Relaxed structures from a DFT study of these cases:
- the reaction Al* + pyridine(g) → Al(py)* (py = pyridine) at a top Al atom (originally bonded to 3 F and 3 O) on fluorinated α-Al2O3(0001), with 10.2 F per nm²
- the reaction Al(py)* + 3 F* → Al vacancy + AlF3(py)(g) (py = pyridine) at a top Al atom (originally bonded to 3 F and 3 O) on fluorinated α-Al2O3(0001), with 10.2 F per nm²
- the reaction Al* + 3 F* → Al vacancy + AlF3(g) at a top Al atom (originally bonded to 3 F and 3 O) on fluorinated α-Al2O3(0001), with 10.2 F per nm²
- the reaction Al* + 3 F* + pyridine(g) → Al vacancy + AlF3(py)(g) (py = pyridine) at a top Al atom (originally bonded to 3 F and 3 O) on fluorinated α-Al2O3(0001), with 10.2 F per nm²
- a top Al atom (originally bonded to 3 F and 3 O) carrying 1 py (py = pyridine) on fluorinated α-Al2O3(0001), with 10.2 F per nm²

They can include metastable forms and reference structures, such as a clean host or a free molecule. Learned potentials proposed many of the starting structures, and made any amorphous part.

A slab (Al56C5F28H5NO70), relaxed in r2SCAN+rVV10 with the first 42 atoms held:
165
Lattice="12.5758 0 0 -6.2879 10.891 0 0 0 30" pbc="T T F"
F 8.126 1.446 6.001
F 3.639 3.002 6.001
F -0.848 4.56 6
F 7.23 6.113 6.001
F 2.74 7.672 6
F -1.755 9.225 6
F 6.331 10.783 6
Al 0.031 0.167 7.603
Al 8.114 1.724 7.604
Al 3.624 3.28 7.603
Al -0.867 4.836 7.604
Al 7.217 6.391 7.604
Al 2.726 7.947 7.604
Al -1.766 9.503 7.603
F 8.436 0.029 8.319
F 3.944 1.584 8.319
F -0.547 3.14 8.318
F 7.538 4.697 8.318
F 3.046 6.253 8.318
F -1.445 7.808 8.318
F 6.639 9.364 8.318
O 11.106 0.622 8.385
O 1.325 1.072 8.357
O 6.614 2.178 8.385
O 9.409 2.628 8.357
O 2.123 3.734 8.385
O 4.918 4.184 8.357
O -2.368 5.29 8.385
O 0.427 5.74 8.357
O 5.716 6.846 8.385
O -4.065 7.295 8.357
O 1.225 8.402 8.385
O 4.02 8.852 8.357
O -3.267 9.957 8.384
O -0.472 10.407 8.357
Al 5.508 1.033 9.221
Al 1.017 2.589 9.221
Al 9.102 4.145 9.221
Al 4.61 5.701 9.221
Al 0.118 7.257 9.221
Al -4.372 8.813 9.221
Al 3.712 10.369 9.221
Al 2.664 0.472 9.544
Al 10.745 2.024 9.545
Al 6.254 3.58 9.545
Al 1.765 5.137 9.54
Al -2.728 6.692 9.543
Al 5.359 8.25 9.541
Al 0.866 9.807 9.541
O 4.289 0.108 10.468
O 6.814 0.522 10.489
O 9.608 0.9 10.473
O -0.202 1.665 10.471
O 2.322 2.084 10.489
O 5.12 2.454 10.467
O 7.88 3.222 10.471
O 10.406 3.634 10.487
O 0.627 4.011 10.467
O 3.386 4.783 10.458
O 5.918 5.198 10.482
O 8.712 5.566 10.47
O -1.102 6.331 10.467
O 1.422 6.748 10.487
O 4.221 7.127 10.465
O 6.985 7.891 10.469
O -3.068 8.306 10.488
O -0.269 8.678 10.464
O 2.494 9.447 10.467
O 5.019 9.862 10.489
O -4.76 10.236 10.469
Al 0.018 0.011 11.296
Al 8.092 1.566 11.308
Al 3.612 3.129 11.298
Al -0.886 4.672 11.289
Al 7.2 6.231 11.295
Al 2.709 7.791 11.29
Al -1.777 9.345 11.289
Al 5.375 1.03 11.834
Al 0.892 2.582 11.823
Al 8.953 4.136 11.827
Al 4.481 5.704 11.81
Al -0.012 7.25 11.815
Al -4.502 8.811 11.819
Al 3.577 10.368 11.821
O 11.153 0.514 12.632
O 3.863 1.695 12.643
O 6.666 2.06 12.631
O 2.17 3.624 12.636
O 4.687 4.067 12.617
O -2.326 5.175 12.629
O 0.203 5.592 12.647
O 2.972 6.367 12.645
O 5.764 6.746 12.627
O 8.29 7.15 12.649
O -1.53 7.912 12.635
O 1.279 8.291 12.617
O -3.218 9.851 12.636
O 8.353 0.134 12.664
O 1.108 0.929 12.661
O 9.182 2.484 12.656
O -0.624 3.247 12.656
O 7.447 4.8 12.667
O 3.801 8.712 12.65
O 6.564 9.477 12.654
O -0.694 10.259 12.655
Al 2.762 0.576 13.598
Al 10.801 2.123 13.573
Al 6.276 3.664 13.622
Al 1.839 5.236 13.563
Al -2.656 6.788 13.565
Al 5.427 8.354 13.574
Al 0.935 9.892 13.58
Al 12.467 0.011 13.887
Al 7.926 1.55 13.911
Al 3.511 3.117 13.898
Al -1.012 4.671 13.881
Al 7.069 6.231 13.882
Al 2.58 7.778 13.88
Al -1.917 9.33 13.878
O 2.379 1.978 14.74
F 5.065 2.714 14.694
O 10.462 3.533 14.74
O 1.472 6.638 14.719
O -3.017 8.185 14.728
F -0.325 8.73 14.738
O 5.068 9.76 14.74
O 6.872 0.385 14.783
F 9.53 1.015 14.806
O -0.43 1.521 14.769
O 7.666 3.075 14.775
F 0.54 4.12 14.83
O 3.157 4.641 14.76
O 5.969 5.121 14.752
F 8.634 5.68 14.827
O -1.325 6.182 14.754
F 4.143 7.24 14.813
O 6.769 7.752 14.76
O 2.279 9.283 14.763
F -4.838 10.351 14.821
O -2.209 10.829 14.797
Al 0.869 2.436 15.483
Al 8.958 3.993 15.488
Al 4.452 5.547 15.495
Al -0.025 7.075 15.518
Al -4.51 8.655 15.501
Al 3.558 10.213 15.498
Al 5.458 0.324 15.852
F -0.679 9.957 16.927
N 5.245 1.73 17.146
F 0.933 2.616 17.115
F 8.901 4.157 17.121
F 4.43 5.785 17.117
F 0.011 7.103 17.146
F -4.527 8.921 17.114
F 3.514 10.511 17.106
H 3.194 1.448 17.197
H 7.279 2.096 17.268
C 4.015 2.012 17.619
C 6.309 2.376 17.655
C 3.808 2.977 18.581
C 6.176 3.352 18.622
H 2.799 3.187 18.906
H 7.06 3.861 18.978
C 4.905 3.665 19.084
H 4.768 4.447 19.82

A slab (Al56C5F28H5NO70), relaxed in r2SCAN+rVV10 with the first 42 atoms held:
165
Lattice="12.5758 0 0 -6.2879 10.891 0 0 0 30" pbc="T T F"
F 8.126 1.446 6.001
F 3.639 3.002 6.001
F -0.848 4.56 6
F 7.23 6.113 6.001
F 2.74 7.672 6
F -1.755 9.225 6
F 6.331 10.783 6
Al 0.031 0.167 7.603
Al 8.114 1.724 7.604
Al 3.624 3.28 7.603
Al -0.867 4.836 7.604
Al 7.217 6.391 7.604
Al 2.726 7.947 7.604
Al -1.766 9.503 7.603
F 8.436 0.029 8.319
F 3.944 1.584 8.319
F -0.547 3.14 8.318
F 7.538 4.697 8.318
F 3.046 6.253 8.318
F -1.445 7.808 8.318
F 6.639 9.364 8.318
O 11.106 0.622 8.385
O 1.325 1.072 8.357
O 6.614 2.178 8.385
O 9.409 2.628 8.357
O 2.123 3.734 8.385
O 4.918 4.184 8.357
O -2.368 5.29 8.385
O 0.427 5.74 8.357
O 5.716 6.846 8.385
O -4.065 7.295 8.357
O 1.225 8.402 8.385
O 4.02 8.852 8.357
O -3.267 9.957 8.384
O -0.472 10.407 8.357
Al 5.508 1.033 9.221
Al 1.017 2.589 9.221
Al 9.102 4.145 9.221
Al 4.61 5.701 9.221
Al 0.118 7.257 9.221
Al -4.372 8.813 9.221
Al 3.712 10.369 9.221
Al 2.665 0.472 9.544
Al 10.744 2.025 9.545
Al 6.255 3.581 9.543
Al 1.765 5.137 9.539
Al -2.728 6.692 9.543
Al 5.359 8.25 9.539
Al 0.865 9.807 9.543
O 4.291 0.105 10.47
O 6.814 0.52 10.49
O 9.607 0.898 10.473
O -0.202 1.664 10.47
O 2.321 2.084 10.485
O 5.12 2.453 10.463
O 7.883 3.222 10.468
O 10.406 3.635 10.487
O 0.626 4.012 10.466
O 3.385 4.784 10.454
O 5.918 5.198 10.477
O 8.712 5.567 10.469
O -1.102 6.333 10.469
O 1.42 6.751 10.489
O 4.221 7.128 10.464
O 6.987 7.891 10.467
O -3.067 8.307 10.493
O -0.27 8.679 10.47
O 2.492 9.446 10.47
O 5.018 9.861 10.488
O -4.758 10.235 10.469
Al 0.018 0.009 11.292
Al 8.091 1.568 11.308
Al 3.612 3.128 11.293
Al -0.885 4.674 11.29
Al 7.199 6.23 11.293
Al 2.709 7.791 11.291
Al -1.777 9.346 11.299
Al 5.375 1.032 11.83
Al 0.892 2.582 11.821
Al 8.957 4.136 11.827
Al 4.478 5.703 11.808
Al -0.011 7.253 11.82
Al -4.499 8.81 11.819
Al 3.575 10.369 11.82
O 11.153 0.511 12.632
O 3.856 1.69 12.63
O 6.676 2.059 12.618
O 2.17 3.624 12.629
O 4.686 4.066 12.606
O -2.324 5.177 12.628
O 2.966 6.369 12.64
O 5.765 6.742 12.617
O 1.271 8.297 12.636
O -3.217 9.85 12.647
O 8.357 0.134 12.674
O 1.107 0.925 12.656
O 9.189 2.481 12.655
O -0.624 3.247 12.652
O 7.447 4.8 12.659
O 0.203 5.594 12.65
O 8.291 7.152 12.653
O -1.524 7.918 12.656
O 3.797 8.714 12.651
O 6.566 9.473 12.651
O -0.694 10.264 12.668
Al 2.759 0.58 13.595
Al 10.808 2.124 13.574
Al 6.282 3.663 13.61
Al 1.842 5.23 13.563
Al -2.662 6.788 13.572
Al 5.424 8.345 13.565
Al 0.931 9.907 13.595
Al 12.471 0.01 13.879
Al 7.935 1.559 13.912
Al 3.505 3.116 13.892
Al -1.014 4.663 13.881
Al 7.064 6.217 13.88
Al 2.583 7.78 13.882
Al -1.911 9.345 13.898
F 5.081 2.667 14.62
O 2.376 1.978 14.732
O 10.459 3.527 14.737
O 5.96 5.11 14.742
O 1.479 6.634 14.723
O -3.016 8.192 14.747
O 5.082 9.752 14.732
O 6.862 0.406 14.79
F 9.533 1.006 14.824
O -0.423 1.517 14.764
O 7.671 3.083 14.766
F 0.545 4.121 14.819
O 3.164 4.637 14.753
F 8.635 5.682 14.815
O -1.33 6.176 14.758
F 4.144 7.236 14.795
O 6.756 7.737 14.751
F -0.342 8.756 14.812
O 2.276 9.286 14.779
F -4.842 10.341 14.827
O -2.209 10.842 14.813
Al 0.877 2.429 15.503
Al 8.956 3.987 15.507
Al 4.455 5.53 15.517
Al -0.023 7.064 15.487
Al -4.535 8.644 15.482
Al 3.581 10.207 15.482
Al 5.403 0.633 15.799
F 5.171 1.877 16.878
F 0.86 2.642 17.122
F 8.959 4.222 17.125
F 4.398 5.858 17.117
F -0.017 7.232 17.114
F -4.556 8.875 17.107
F 3.553 10.44 17.108
N -0.64 10.249 17.267
H -2.666 9.839 17.39
H 1.394 10.626 17.364
C -1.71 9.71 17.876
C 0.56 10.152 17.863
C -1.611 9.033 19.074
C 0.735 9.495 19.063
H -2.503 8.606 19.512
H 1.726 9.437 19.492
C -0.367 8.919 19.678
H -0.258 8.387 20.615

A slab (Al56C5F28H5NO70), relaxed in r2SCAN+rVV10 with the first 42 atoms held:
165
Lattice="12.5758 0 0 -6.2879 10.891 0 0 0 30" pbc="T T F"
F 8.126 1.446 6.001
F 3.639 3.002 6.001
F -0.848 4.56 6
F 7.23 6.113 6.001
F 2.74 7.672 6
F -1.755 9.225 6
F 6.331 10.783 6
Al 0.031 0.167 7.603
Al 8.114 1.724 7.604
Al 3.624 3.28 7.603
Al -0.867 4.836 7.604
Al 7.217 6.391 7.604
Al 2.726 7.947 7.604
Al -1.766 9.503 7.603
F 8.436 0.029 8.319
F 3.944 1.584 8.319
F -0.547 3.14 8.318
F 7.538 4.697 8.318
F 3.046 6.253 8.318
F -1.445 7.808 8.318
F 6.639 9.364 8.318
O 11.106 0.622 8.385
O 1.325 1.072 8.357
O 6.614 2.178 8.385
O 9.409 2.628 8.357
O 2.123 3.734 8.385
O 4.918 4.184 8.357
O -2.368 5.29 8.385
O 0.427 5.74 8.357
O 5.716 6.846 8.385
O -4.065 7.295 8.357
O 1.225 8.402 8.385
O 4.02 8.852 8.357
O -3.267 9.957 8.384
O -0.472 10.407 8.357
Al 5.508 1.033 9.221
Al 1.017 2.589 9.221
Al 9.102 4.145 9.221
Al 4.61 5.701 9.221
Al 0.118 7.257 9.221
Al -4.372 8.813 9.221
Al 3.712 10.369 9.221
Al 2.658 0.467 9.546
Al 10.747 2.024 9.544
Al 6.257 3.582 9.538
Al 1.763 5.137 9.542
Al -2.726 6.694 9.541
Al 5.357 8.252 9.544
Al 0.869 9.806 9.544
O 4.29 0.106 10.473
O 6.812 0.528 10.488
O 9.613 0.899 10.464
O -0.203 1.666 10.471
O 2.323 2.077 10.486
O 5.119 2.454 10.465
O 7.876 3.228 10.455
O 10.41 3.644 10.479
O 0.626 4.01 10.469
O 3.39 4.775 10.464
O 5.914 5.193 10.488
O 8.712 5.573 10.465
O -1.099 6.335 10.468
O 1.423 6.749 10.486
O 4.222 7.12 10.465
O 6.985 7.891 10.47
O -3.067 8.307 10.491
O -0.269 8.682 10.47
O 2.493 9.443 10.467
O 5.019 9.858 10.491
O -4.765 10.234 10.478
Al 0.006 0.01 11.321
Al 8.107 1.573 11.292
Al 3.606 3.117 11.279
Al -0.884 4.675 11.295
Al 7.199 6.237 11.294
Al 2.713 7.79 11.293
Al -1.779 9.343 11.296
Al 5.386 1.024 11.818
Al 0.864 2.579 11.825
Al 8.974 4.152 11.806
Al 4.481 5.699 11.816
Al -0.009 7.254 11.817
Al -4.513 8.813 11.827
Al 3.583 10.362 11.837
O 8.354 0.14 12.635
O 11.162 0.507 12.63
O 6.659 2.064 12.637
O 9.177 2.517 12.607
O 2.162 3.618 12.623
O 4.693 4.034 12.642
O 7.465 4.813 12.644
O -2.32 5.193 12.624
O 0.205 5.593 12.648
O 2.961 6.352 12.636
O 5.772 6.735 12.624
O 1.273 8.288 12.63
O 3.798 8.697 12.65
O -3.218 9.851 12.641
O 1.097 0.93 12.657
O 3.869 1.684 12.656
O -0.639 3.247 12.667
O 8.293 7.156 12.656
O -1.52 7.923 12.652
O 6.556 9.469 12.677
O -0.688 10.269 12.676
Al 6.336 3.683 13.549
Al 2.702 0.565 13.564
Al 10.772 2.112 13.626
Al 1.832 5.233 13.563
Al -2.656 6.797 13.573
Al 5.416 8.341 13.603
Al 0.986 9.899 13.598
Al 8.021 1.562 13.886
Al 3.47 3.118 13.861
Al -1.016 4.677 13.883
Al 7.073 6.223 13.887
Al 2.58 7.771 13.885
Al -1.903 9.339 13.888
Al 6.104 10.877 13.939
F 9.571 1.176 14.659
O 2.39 1.97 14.735
O 5.963 5.075 14.718
O 1.474 6.622 14.731
F 4.17 7.151 14.739
O -3.016 8.201 14.736
O 6.896 0.419 14.75
O -0.411 1.528 14.782
F 5.027 2.566 14.81
O 7.639 3.076 14.756
O 10.458 3.574 14.751
F 0.547 4.118 14.832
O 3.162 4.619 14.751
F 8.63 5.67 14.831
O -1.315 6.199 14.757
O 6.771 7.723 14.78
F -0.355 8.795 14.827
O 2.275 9.262 14.78
O 5.045 9.716 14.788
F -4.843 10.348 14.818
O -2.229 10.847 14.798
Al 5.38 0.887 15.402
Al 0.882 2.433 15.492
Al 8.941 3.966 15.506
Al 4.464 5.51 15.513
Al -0.018 7.102 15.502
Al -4.522 8.654 15.504
Al 3.613 9.712 15.902
F 9.532 0.111 16.897
F 3.819 8.381 16.89
F 1.037 2.622 17.118
F 8.857 4.132 17.136
F 4.507 5.397 17.146
F -0.06 7.355 17.117
F -4.478 8.94 17.115
N 5.5 1.372 17.22
H 7.55 0.975 17.28
H 3.474 1.851 17.312
C 6.721 1.449 17.799
C 4.429 1.94 17.82
C 6.899 2.119 18.991
C 4.551 2.623 19.009
H 7.893 2.181 19.412
H 3.676 3.087 19.443
C 5.806 2.723 19.597
H 5.931 3.279 20.518

A slab (Al56C5F28H5NO70), relaxed in r2SCAN+rVV10 with the first 42 atoms held:
165
Lattice="12.5758 0 0 -6.2879 10.891 0 0 0 30" pbc="T T F"
F 8.126 1.446 6.001
F 3.639 3.002 6.001
F -0.848 4.56 6
F 7.23 6.113 6.001
F 2.74 7.672 6
F -1.755 9.225 6
F 6.331 10.783 6
Al 0.031 0.167 7.603
Al 8.114 1.724 7.604
Al 3.624 3.28 7.603
Al -0.867 4.836 7.604
Al 7.217 6.391 7.604
Al 2.726 7.947 7.604
Al -1.766 9.503 7.603
F 8.436 0.029 8.319
F 3.944 1.584 8.319
F -0.547 3.14 8.318
F 7.538 4.697 8.318
F 3.046 6.253 8.318
F -1.445 7.808 8.318
F 6.639 9.364 8.318
O 11.106 0.622 8.385
O 1.325 1.072 8.357
O 6.614 2.178 8.385
O 9.409 2.628 8.357
O 2.123 3.734 8.385
O 4.918 4.184 8.357
O -2.368 5.29 8.385
O 0.427 5.74 8.357
O 5.716 6.846 8.385
O -4.065 7.295 8.357
O 1.225 8.402 8.385
O 4.02 8.852 8.357
O -3.267 9.957 8.384
O -0.472 10.407 8.357
Al 5.508 1.033 9.221
Al 1.017 2.589 9.221
Al 9.102 4.145 9.221
Al 4.61 5.701 9.221
Al 0.118 7.257 9.221
Al -4.372 8.813 9.221
Al 3.712 10.369 9.221
Al 2.672 0.476 9.541
Al 10.751 2.032 9.536
Al 6.249 3.583 9.545
Al -2.727 6.693 9.538
Al 5.358 8.246 9.538
Al 0.868 9.806 9.539
Al 1.764 5.132 9.553
O 4.302 0.103 10.471
O 6.817 0.518 10.488
O 9.617 0.905 10.472
O -0.203 1.67 10.468
O 2.324 2.082 10.491
O 5.125 2.451 10.475
O 7.876 3.23 10.452
O 10.414 3.643 10.486
O 0.622 4.01 10.485
O 3.383 4.779 10.466
O 5.913 5.199 10.471
O 8.715 5.573 10.471
O -1.108 6.337 10.47
O 1.419 6.752 10.489
O 4.219 7.126 10.466
O 6.987 7.893 10.459
O -3.061 8.305 10.481
O -0.265 8.683 10.476
O 2.497 9.44 10.466
O 5.019 9.865 10.488
O -4.749 10.241 10.467
Al 0.032 0.016 11.283
Al 8.083 1.577 11.283
Al 3.61 3.123 11.329
Al -0.894 4.688 11.314
Al 7.183 6.232 11.295
Al 2.713 7.776 11.296
Al -1.779 9.343 11.285
Al 5.386 1.043 11.846
Al 0.9 2.604 11.839
Al 8.936 4.187 11.811
Al 4.465 5.69 11.826
Al -0.006 7.238 11.822
Al -4.485 8.797 11.809
Al 3.594 10.355 11.792
O 8.389 0.143 12.635
O 11.197 0.507 12.623
O 3.873 1.668 12.647
O 9.171 2.537 12.59
O 4.696 4.056 12.622
O 7.425 4.809 12.634
O 0.198 5.594 12.637
O 5.766 6.741 12.611
O 8.306 7.154 12.627
O 1.283 8.297 12.633
O 3.802 8.712 12.649
O 6.581 9.475 12.622
O -3.185 9.842 12.61
O 1.08 0.958 12.664
O 6.696 2.042 12.65
O -0.635 3.207 12.704
O 2.19 3.603 12.657
O -2.307 5.13 12.675
O 2.957 6.359 12.664
O -1.508 7.904 12.665
O -0.669 10.275 12.705
Al 10.709 2.091 13.405
Al 2.709 0.544 13.531
Al 5.455 8.326 13.544
Al 0.972 9.899 13.518
Al 6.275 3.67 13.643
Al -2.671 6.766 13.617
Al 1.809 5.192 13.655
Al 8.046 1.626 13.899
Al -0.954 4.643 13.942
Al 7.1 6.234 13.881
Al 2.604 7.772 13.89
Al -1.875 9.307 13.875
Al 6.226 10.852 13.891
Al 3.532 3.101 13.951
F 7.02 0.398 14.707
O 9.674 1.124 14.691
F 5.099 2.733 14.718
O 7.686 3.137 14.746
F 8.682 5.683 14.686
O 6.797 7.771 14.721
O -3.002 8.224 14.738
O 5.087 9.711 14.693
F -2.229 10.794 14.716
O 2.494 1.915 14.759
F 0.584 4.27 14.761
O 3.192 4.65 14.777
O 5.993 5.148 14.758
O -1.318 6.18 14.784
O 1.485 6.688 14.751
F 4.155 7.246 14.816
F -0.333 8.823 14.849
O 2.283 9.315 14.782
O 10.532 3.463 14.922
O -4.806 10.497 14.864
O -0.368 1.389 15.118
Al 3.595 10.328 15.279
Al 4.481 5.548 15.515
Al -0.026 7.109 15.493
Al -4.528 8.767 15.456
Al 8.879 3.976 15.708
Al 1.321 1.209 15.78
Al 10.73 1.938 16.111
F 10.355 0.184 16.814
F 9.185 2.52 16.791
H -0.906 4.571 16.899
F 8.903 4.995 17.016
F 4.413 5.811 17.133
F -0.026 7.24 17.134
F -4.568 8.907 17.098
F 1.479 1.248 17.411
N -0.949 2.657 17.697
C -0.658 3.972 17.765
H 11.625 0.837 18.682
C -0.711 1.887 18.775
C -0.092 4.549 18.882
H 0.127 5.608 18.866
C -0.165 2.401 19.933
C 0.163 3.747 19.985
H 0.017 1.74 20.769
H 0.608 4.17 20.877

A slab (Al56C5F28H5NO70), relaxed in r2SCAN+rVV10 with the first 42 atoms held:
165
Lattice="12.5758 0 0 -6.2879 10.891 0 0 0 30" pbc="T T F"
F 8.126 1.446 6.001
F 3.639 3.002 6.001
F -0.848 4.56 6
F 7.23 6.113 6.001
F 2.74 7.672 6
F -1.755 9.225 6
F 6.331 10.783 6
Al 0.031 0.167 7.603
Al 8.114 1.724 7.604
Al 3.624 3.28 7.603
Al -0.867 4.836 7.604
Al 7.217 6.391 7.604
Al 2.726 7.947 7.604
Al -1.766 9.503 7.603
F 8.436 0.029 8.319
F 3.944 1.584 8.319
F -0.547 3.14 8.318
F 7.538 4.697 8.318
F 3.046 6.253 8.318
F -1.445 7.808 8.318
F 6.639 9.364 8.318
O 11.106 0.622 8.385
O 1.325 1.072 8.357
O 6.614 2.178 8.385
O 9.409 2.628 8.357
O 2.123 3.734 8.385
O 4.918 4.184 8.357
O -2.368 5.29 8.385
O 0.427 5.74 8.357
O 5.716 6.846 8.385
O -4.065 7.295 8.357
O 1.225 8.402 8.385
O 4.02 8.852 8.357
O -3.267 9.957 8.384
O -0.472 10.407 8.357
Al 5.508 1.033 9.221
Al 1.017 2.589 9.221
Al 9.102 4.145 9.221
Al 4.61 5.701 9.221
Al 0.118 7.257 9.221
Al -4.372 8.813 9.221
Al 3.712 10.369 9.221
Al 2.669 0.472 9.545
Al 10.751 2.028 9.539
Al 6.251 3.583 9.543
Al 1.765 5.134 9.547
Al -2.728 6.695 9.539
Al 5.364 8.251 9.538
Al 0.864 9.806 9.541
O 4.303 0.106 10.468
O 6.817 0.517 10.486
O 9.615 0.906 10.475
O -0.206 1.671 10.474
O 2.321 2.084 10.485
O 5.124 2.452 10.472
O 7.876 3.228 10.456
O 10.412 3.641 10.49
O 0.617 4.011 10.484
O 3.386 4.78 10.46
O 5.915 5.202 10.473
O 8.717 5.57 10.472
O -1.104 6.329 10.479
O 1.419 6.746 10.493
O 4.221 7.13 10.462
O 6.99 7.894 10.453
O -3.057 8.301 10.477
O -0.267 8.678 10.477
O 2.496 9.442 10.466
O 5.015 9.869 10.489
O -4.75 10.245 10.47
Al 0.029 0.011 11.318
Al 8.08 1.571 11.285
Al 3.609 3.116 11.307
Al -0.898 4.681 11.31
Al 7.192 6.243 11.296
Al 2.716 7.786 11.288
Al -1.785 9.345 11.291
Al 0.894 2.595 11.821
Al 8.931 4.18 11.813
Al 4.489 5.696 11.807
Al -0.01 7.236 11.823
Al -4.482 8.813 11.819
Al 3.604 10.361 11.799
Al 5.369 1.037 11.855
O 8.387 0.137 12.639
O 11.198 0.503 12.643
O 6.691 2.041 12.646
O 9.175 2.533 12.603
O 2.177 3.62 12.632
O 4.696 4.057 12.609
O 7.424 4.814 12.634
O 2.977 6.368 12.641
O 5.768 6.75 12.607
O 8.308 7.159 12.629
O 1.287 8.285 12.627
O 6.572 9.482 12.599
O -3.163 9.839 12.6
O 1.071 0.984 12.674
O 3.857 1.663 12.656
O -0.641 3.211 12.726
O -2.316 5.134 12.678
O 0.203 5.569 12.663
O -1.501 7.894 12.671
O 3.803 8.717 12.66
O -0.663 10.271 12.7
Al 10.715 2.067 13.429
Al 5.476 8.359 13.539
Al 0.964 9.89 13.513
Al 2.662 0.517 13.64
Al 6.282 3.675 13.635
Al 1.858 5.222 13.558
Al -2.674 6.782 13.625
Al 8.033 1.625 13.897
Al 3.572 3.096 13.895
Al -1.016 4.639 13.938
Al 7.088 6.246 13.882
Al 2.605 7.765 13.887
Al -1.881 9.316 13.879
Al -6.277 10.884 13.972
F 7.017 0.391 14.705
O 9.649 1.114 14.705
O 2.467 1.98 14.727
F 5.104 2.738 14.712
O 7.674 3.139 14.741
O 3.17 4.637 14.742
O 5.977 5.148 14.746
F 8.672 5.683 14.693
O 1.476 6.64 14.72
O 6.789 7.774 14.72
O 5.101 9.742 14.707
O -4.753 10.425 14.746
F -2.2 10.813 14.723
F 0.556 4.097 14.842
O -1.305 6.163 14.794
F 4.132 7.238 14.829
O -2.985 8.215 14.752
F -0.323 8.814 14.833
O 2.262 9.29 14.779
O 10.494 3.484 14.964
O -0.414 1.529 15.084
Al 3.575 10.298 15.254
Al -4.528 8.807 15.438
Al 1.065 2.472 15.541
Al 4.46 5.536 15.505
Al -0.017 7.106 15.495
Al 8.844 4.007 15.703
Al 10.616 1.891 16.144
F 10.253 0.122 16.805
F 9.114 2.543 16.807
F 8.851 5.006 17.033
F 1.341 2.915 17.098
F 4.396 5.767 17.126
F 0.017 7.282 17.126
F -4.612 8.892 17.09
N -1.089 2.275 17.85
H -1.839 4.214 17.898
H 12.317 0.375 17.982
C -1.225 3.488 18.419
C -0.362 1.332 18.481
C -0.627 3.796 19.624
C 0.24 1.568 19.698
H -0.748 4.79 20.032
H 0.815 0.779 20.164
C 0.115 2.823 20.276
H 0.596 3.042 21.22
